Relaxed crystal structures

Hf4Ta3Pb2C6 (P-3m1), relaxed in r2SCAN:
{"group": "P-3m1", "cell": {"a": 3.238, "c": 24.534}, "sites": [["Ta", "1a", 0, 0, 0], ["C", "2d", "1/3", "2/3", 0.0514], ["Hf", "2d", "2/3", "1/3", 0.1074], ["C", "2c", 0, 0, 0.1616], ["Ta", "2d", "1/3", "2/3", 0.2136], ["C", "2d", "2/3", "1/3", 0.2657], ["Hf", "2c", 0, 0, 0.3153], ["Pb", "2d", "1/3", "2/3", 0.425]]}

Hf5Ta2SnC6Sb (R3m), relaxed in r2SCAN:
{"group": "R3m", "cell": {"a": 3.256, "c": 73.816}, "sites": [["Hf", "3a", 0, 0, 0], ["C", "3a", 0, 0, 0.3515], ["Ta", "3a", 0, 0, 0.7023], ["C", "3a", 0, 0, 0.0521], ["Hf", "3a", 0, 0, 0.4034], ["C", "3a", 0, 0, 0.756], ["Hf", "3a", 0, 0, 0.1052], ["Sb", "3a", 0, 0, 0.4716], ["C", "3a", 0, 0, 0.6485], ["Ta", "3a", 0, 0, 0.2977], ["C", "3a", 0, 0, 0.9479], ["Hf", "3a", 0, 0, 0.5965], ["C", "3a", 0, 0, 0.244], ["Hf", "3a", 0, 0, 0.8948], ["Sn", "3a", 0, 0, 0.5263]]}

NaHf4Ta5C8Sb2 (R-3m), relaxed in r2SCAN:
{"group": "R-3m", "cell": {"a": 3.233, "c": 91.348}, "sites": [["Ta", "3a", 0, 0, 0], ["C", "6c", 0, 0, 0.3471], ["Hf", "6c", 0, 0, 0.6953], ["C", "6c", 0, 0, 0.0436], ["Ta", "6c", 0, 0, 0.3908], ["C", "6c", 0, 0, 0.7378], ["Ta", "6c", 0, 0, 0.0851], ["C", "6c", 0, 0, 0.4325], ["Hf", "6c", 0, 0, 0.7792], ["Sb", "6c", 0, 0, 0.1383], ["Na", "3b", 0, 0, 0.5]]}

KHf4Ta5C8Sb2 (R-3m), relaxed in r2SCAN:
{"group": "R-3m", "cell": {"a": 3.242, "c": 93.347}, "sites": [["Ta", "3a", 0, 0, 0], ["C", "6c", 0, 0, 0.3468], ["Hf", "6c", 0, 0, 0.6947], ["C", "6c", 0, 0, 0.0426], ["Ta", "6c", 0, 0, 0.3894], ["C", "6c", 0, 0, 0.7361], ["Hf", "6c", 0, 0, 0.084], ["C", "6c", 0, 0, 0.4322], ["Ta", "6c", 0, 0, 0.7776], ["Sb", "6c", 0, 0, 0.135], ["K", "3b", 0, 0, 0.5]]}

NaTi4Ta5C8Sb2 (R-3m), relaxed in r2SCAN:
{"group": "R-3m", "cell": {"a": 3.161, "c": 89.221}, "sites": [["Ta", "3a", 0, 0, 0], ["C", "6c", 0, 0, 0.3475], ["Ti", "6c", 0, 0, 0.6949], ["C", "6c", 0, 0, 0.0422], ["Ta", "6c", 0, 0, 0.3896], ["C", "6c", 0, 0, 0.7374], ["Ta", "6c", 0, 0, 0.0854], ["C", "6c", 0, 0, 0.4333], ["Ti", "6c", 0, 0, 0.7787], ["Sb", "6c", 0, 0, 0.1374], ["Na", "3b", 0, 0, 0.5]]}
